Relaxed structures: P6/mmm ThNi2(10-11) on Fm-3m Cu(100)

5 cells of ThNi2(10-11) on 16 of Cu(100), with [10-1-2] along [011]; the film is strained by −0.7% and −2.0% in the plane and +2.1% along its normal. The learned potential PET-MAD placed the film on the substrate, for up to three pairs of terminations. DFT then relaxed up to 6 Å on each side of the interface, with the rest of the substrate held and the rest of the film rigid, and the same atoms of each slab alone.

The interface (112 Cu, 50 Ni and 25 Th atoms), relaxed in r2SCAN+rVV10:
187
Lattice="-10.0957 0 0 -5.0479 -10.0957 0 0 0 38.4" pbc="T T F"
Cu -12.62 -7.573 7.63
Cu -10.096 -7.573 7.63
Cu -7.572 -7.573 7.63
Cu -5.048 -7.573 7.63
Cu -10.096 -5.049 7.63
Cu -7.572 -5.049 7.63
Cu -5.048 -5.049 7.63
Cu -2.524 -5.049 7.63
Cu -10.096 -2.525 7.63
Cu -7.572 -2.525 7.63
Cu -5.048 -2.525 7.63
Cu -2.524 -2.525 7.63
Cu -7.572 -0.001 7.63
Cu -5.048 -0.001 7.63
Cu -2.524 -0.001 7.63
Cu 0 -0.001 7.63
Cu -13.882 -8.835 9.348
Cu -11.358 -8.835 9.348
Cu -8.834 -8.835 9.348
Cu -6.311 -8.835 9.348
Cu -11.358 -6.311 9.348
Cu -8.834 -6.311 9.348
Cu -6.311 -6.311 9.348
Cu -3.787 -6.311 9.348
Cu -11.358 -3.787 9.348
Cu -8.834 -3.787 9.348
Cu -6.311 -3.787 9.348
Cu -3.787 -3.787 9.348
Cu -8.834 -1.263 9.348
Cu -6.311 -1.263 9.348
Cu -3.787 -1.263 9.348
Cu -1.263 -1.263 9.348
Cu -12.619 -7.571 11.126
Cu -10.095 -7.571 11.126
Cu -7.571 -7.571 11.126
Cu -5.047 -7.571 11.126
Cu -10.095 -5.047 11.126
Cu -7.571 -5.047 11.126
Cu -5.047 -5.047 11.126
Cu -2.523 -5.047 11.126
Cu -10.095 -2.523 11.126
Cu -7.571 -2.523 11.126
Cu -5.047 -2.523 11.126
Cu -2.523 -2.523 11.126
Cu -7.571 0.001 11.126
Cu -5.047 0.001 11.126
Cu -2.523 0.001 11.126
Cu 0.001 0.001 11.126
Cu -13.882 -8.834 12.88
Cu -11.358 -8.834 12.88
Cu -8.834 -8.834 12.88
Cu -6.31 -8.834 12.88
Cu -11.358 -6.31 12.88
Cu -8.834 -6.31 12.88
Cu -6.31 -6.31 12.88
Cu -3.786 -6.31 12.88
Cu -11.358 -3.786 12.88
Cu -8.834 -3.786 12.88
Cu -6.31 -3.786 12.88
Cu -3.786 -3.786 12.88
Cu -8.834 -1.262 12.88
Cu -6.31 -1.262 12.88
Cu -3.786 -1.262 12.88
Cu -1.262 -1.262 12.88
Cu -10.093 -5.052 14.648
Cu -5.046 -2.522 14.648
Cu -15.135 -10.094 14.658
Cu -12.629 -10.094 14.656
Cu -7.579 -10.091 14.662
Cu -12.628 -7.571 14.657
Cu -10.09 -7.574 14.656
Cu -7.579 -7.574 14.662
Cu -5.037 -7.576 14.659
Cu -5.051 -5.052 14.662
Cu -2.537 -5.053 14.656
Cu -7.588 -5.05 14.659
Cu -10.098 -2.522 14.662
Cu -7.584 -2.518 14.656
Cu -2.542 -2.521 14.659
Cu -5.042 0 14.655
Cu -11.373 -8.833 16.405
Cu -8.845 -8.834 16.445
Cu -6.271 -8.833 16.41
Cu -11.337 -6.317 16.405
Cu -6.333 -6.315 16.408
Cu -3.794 -6.327 16.449
Cu -11.375 -3.799 16.391
Cu -8.857 -3.802 16.448
Cu -6.329 -3.774 16.393
Cu -3.811 -3.772 16.446
Cu -6.293 -1.254 16.404
Cu -1.285 -1.258 16.407
Cu -8.844 -1.246 16.446
Cu -13.865 -8.835 16.493
Cu -8.85 -6.306 16.478
Cu -3.802 -1.267 16.476
Cu -12.594 -5.06 18.116
Cu -5.123 -5.038 18.116
Cu -10.173 -2.546 18.114
Cu -7.547 -2.501 18.114
Cu -10.138 -10.078 18.212
Cu -7.54 -10.069 18.152
Cu -10.137 -7.606 18.218
Cu -7.539 -7.592 18.154
Cu -12.581 -7.544 18.243
Cu -7.531 -0.016 18.244
Cu -5.029 -7.562 18.259
Cu -10.113 -5.058 18.302
Cu -7.624 -5.011 18.256
Cu -2.576 -2.552 18.252
Cu -5.065 -2.524 18.303
Cu -10.074 -0.019 18.259
Ni -6.3 -6.245 19.927
Ni -1.252 -1.323 19.921
Ni -6.412 -8.835 20.025
Ni -11.429 -3.767 20.019
Ni -6.379 -3.804 20.02
Ni -11.476 -6.295 20.084
Ni -6.43 -1.28 20.089
Ni -11.065 -8.835 20.267
Th -13.623 -8.829 20.63
Th -8.767 -6.85 20.642
Th -3.75 -4.827 20.631
Th -8.798 -2.723 20.628
Th -3.723 -0.718 20.639
Ni -5.439 -7.374 21.746
Ni -0.381 -0.207 21.744
Ni -10.291 -4.905 21.768
Ni -5.239 -2.664 21.773
Ni -9.636 -8.828 22.595
Th -6.545 -4.869 23.002
Th -1.493 -2.696 23
Th -11.612 -6.875 23.091
Ni -4.031 -6.207 23.146
Th -6.555 -0.682 23.093
Ni -9.066 -1.365 23.158
Th -6.909 -8.832 23.314
Ni -3.851 -3.854 23.316
Ni -8.902 -3.718 23.307
Ni -14.041 -8.834 23.364
Ni -8.941 -6.338 23.365
Ni -3.889 -1.225 23.361
Ni -12.442 -8.833 25.231
Ni -7.394 -6.814 25.231
Ni -12.442 -4.795 25.231
Ni -7.394 -2.776 25.231
Ni -2.346 -0.756 25.231
Th -9.521 -8.834 25.67
Th -4.473 -6.814 25.67
Th -9.521 -4.795 25.67
Th -4.473 -2.776 25.67
Th -9.521 -0.757 25.67
Ni -6.603 -8.834 26.113
Ni -11.651 -6.815 26.113
Ni -6.603 -4.796 26.113
Ni -1.555 -2.776 26.113
Ni -6.603 -0.757 26.113
Ni -5.039 -8.849 27.855
Ni -10.087 -6.83 27.855
Ni -5.039 -4.811 27.855
Ni -10.087 -2.792 27.855
Ni -5.039 -0.772 27.855
Th -12.264 -8.848 28.181
Th -7.216 -6.829 28.181
Th -12.264 -4.81 28.181
Th -7.216 -2.791 28.181
Th -2.169 -0.772 28.181
Ni -9.386 -8.848 28.869
Ni -4.339 -6.828 28.869
Ni -9.386 -4.809 28.869
Ni -4.339 -2.79 28.869
Ni -9.387 -0.771 28.869
Ni -7.62 -8.87 30.446
Ni -12.668 -6.851 30.446
Ni -7.62 -4.832 30.446
Ni -2.572 -2.813 30.446
Ni -7.62 -0.794 30.446
Ni -11.544 -8.87 30.843
Ni -6.496 -6.851 30.843
Ni -11.544 -4.832 30.843
Ni -6.496 -2.813 30.843
Ni -1.448 -0.794 30.843
Th -4.591 -8.856 30.857
Th -9.639 -6.837 30.857
Th -4.591 -4.818 30.857
Th -9.639 -2.798 30.857
Th -4.591 -0.779 30.857

The strained slab of P6/mmm ThNi2(10-11) alone (50 Ni and 25 Th atoms), relaxed in r2SCAN+rVV10:
75
Lattice="-10.0957 0 0 -5.0479 -10.0957 0 0 0 24" pbc="T T F"
Ni -7.657 -8.809 6.794
Th -4.46 -8.806 6.757
Ni -12.705 -6.792 6.794
Th -9.507 -6.787 6.758
Ni -7.658 -4.771 6.793
Th -4.46 -4.769 6.757
Ni -2.611 -2.754 6.793
Th -9.508 -2.749 6.758
Ni -7.659 -0.732 6.793
Th -4.459 -0.73 6.758
Ni -11.522 -8.814 7.173
Ni -6.475 -6.793 7.172
Ni -11.523 -4.776 7.173
Ni -6.477 -2.754 7.173
Ni -1.429 -0.738 7.173
Ni -9.735 -8.809 8.758
Ni -4.688 -6.79 8.756
Ni -9.736 -4.769 8.758
Ni -4.689 -2.753 8.757
Ni -9.736 -0.731 8.757
Th -6.921 -8.812 9.405
Th -11.969 -6.793 9.405
Th -6.922 -4.773 9.404
Th -1.874 -2.754 9.405
Th -6.921 -0.735 9.405
Ni -14.144 -8.805 9.827
Ni -9.097 -6.785 9.827
Ni -4.048 -4.768 9.826
Ni -9.096 -2.746 9.826
Ni -4.049 -0.73 9.826
Ni -12.544 -8.827 11.561
Ni -7.496 -6.808 11.561
Ni -2.448 -4.788 11.561
Ni -7.496 -2.769 11.561
Ni -2.448 -0.75 11.561
Th -9.623 -8.827 12
Th -4.575 -6.808 12
Th -9.623 -4.789 12
Th -4.575 -2.77 12
Th -9.623 -0.751 12
Ni -6.705 -8.828 12.443
Ni -11.753 -6.809 12.443
Ni -6.705 -4.789 12.443
Ni -1.657 -2.77 12.443
Ni -6.705 -0.751 12.443
Ni -5.141 -8.843 14.185
Ni -10.189 -6.824 14.185
Ni -5.141 -4.804 14.185
Ni -10.189 -2.785 14.185
Ni -5.141 -0.766 14.185
Th -12.366 -8.842 14.511
Th -7.319 -6.823 14.511
Th -12.366 -4.804 14.511
Th -7.319 -2.785 14.511
Th -2.271 -0.765 14.511
Ni -9.489 -8.841 15.199
Ni -4.441 -6.822 15.199
Ni -9.489 -4.803 15.199
Ni -4.441 -2.784 15.199
Ni -9.489 -0.765 15.199
Ni -7.722 -8.864 16.776
Ni -12.77 -6.845 16.776
Ni -7.722 -4.826 16.776
Ni -2.674 -2.807 16.776
Ni -7.722 -0.787 16.776
Ni -11.646 -8.864 17.173
Th -4.694 -8.85 17.187
Th -9.742 -6.83 17.187
Ni -6.598 -6.845 17.173
Ni -11.646 -4.826 17.173
Th -4.694 -4.811 17.187
Th -9.742 -2.792 17.187
Ni -6.598 -2.807 17.173
Th -4.694 -0.773 17.187
Ni -1.551 -0.787 17.173
